Relaxed surfaces of SLi2 (P42/mnm)

Miller indices refer to the conventional cell with roughly a = 5.3 Å, c = 3.9 Å. A slab's termination, or an adsorbate's site, needn't be the most stable one. Unless it was free, the lattice is the bulk crystal's, which may come from another functional.

A (210) slab (20 Li and 10 S atoms), relaxed in r2SCAN with the first 12 atoms held:
30
Lattice="3.8986 0 0 0 11.8131 0 0 0 26.4372" pbc="T T F"
Li 1.949 8.141 11.447
Li 0 1.618 11.755
S 0 9.45 11.883
Li 0 5.47 12.011
Li 1.949 10.76 12.319
S 1.949 1.181 13.064
Li 1.949 3.416 13.809
Li 0 8.706 14.118
S 0 4.725 14.246
Li 0 0.745 14.373
Li 1.949 6.034 14.682
S 1.949 8.269 15.427
Li 0 0.422 8.054
S 1.949 10.992 8.639
S 0 2.48 9.578
Li 0 6.646 9.571
Li 1.949 3.796 9.71
Li 0 10.251 9.67
Li 1.949 1.175 9.752
S 1.949 5.993 10.608
Li 0 7.157 16.187
Li 1.949 1.214 16.32
Li 1.949 10.43 16.306
S 0 11.715 16.523
Li 0 4.248 16.828
S 1.949 3.056 17.663
Li 1.949 7.594 17.953
Li 0 1.793 18.069
S 0 6.362 18.32
Li 1.949 5.069 18.805

A (110) slab (16 Li and 8 S atoms), relaxed in r2SCAN:
24
Lattice="3.8986 0 0 0 7.4713 0 0 0 28.0267" pbc="T T F"
Li 0 0 7.168
S 1.949 0 8.327
Li 1.949 2.409 8.371
S 0 3.736 8.411
Li 1.949 5.062 8.371
Li 0 0 9.792
Li 0 3.736 10.763
S 0 0 12.118
Li 1.949 1.388 12.173
S 1.949 3.736 12.195
Li 1.949 6.083 12.173
Li 0 3.736 13.547
Li 0 0 14.48
S 1.949 0 15.831
Li 1.949 2.347 15.853
S 0 3.736 15.909
Li 1.949 5.124 15.853
Li 0 0 17.263
Li 0 3.736 18.234
S 0 0 19.616
Li 1.949 1.327 19.656
S 1.949 3.736 19.699
Li 1.949 6.145 19.656
Li 0 3.736 20.859

A (310) slab (28 Li and 14 S atoms), relaxed in r2SCAN with the first 18 atoms held:
42
Lattice="3.8986 0 0 0 16.7062 0 0 0 27.6057" pbc="T T F"
S 1.949 5.012 11.605
S 0 13.365 11.605
Li 0 0.617 12.042
Li 1.949 14.599 12.223
Li 1.949 7.119 12.659
Li 0 4.395 12.84
S 1.949 0 13.276
S 0 8.353 13.276
Li 0 12.311 13.712
Li 1.949 9.587 13.893
Li 1.949 2.107 14.33
Li 0 16.089 14.51
S 0 3.341 14.947
S 1.949 11.694 14.947
Li 0 7.3 15.383
Li 1.949 4.575 15.564
Li 1.949 13.801 16
Li 0 11.077 16.181
Li 0 15.861 7.344
S 1.949 15.323 8.347
Li 0 10.712 8.982
Li 1.949 0.758 9.34
Li 0 14.532 9.573
S 1.949 10.044 9.931
S 0 1.956 10.082
Li 0 4.483 10.286
Li 1.949 2.742 11.087
Li 0 9.224 11.092
Li 1.949 12.065 11.101
S 0 14.998 16.544
S 1.949 6.641 16.638
Li 1.949 16.328 16.564
Li 0 5.453 17.232
Li 0 2.521 17.488
Li 1.949 8.77 17.695
S 1.949 1.221 18.179
S 0 10.032 18.278
Li 0 16.632 18.365
Li 1.949 11.089 18.813
Li 1.949 5.695 19.049
S 0 4.41 19.253
Li 1.949 3.076 19.563
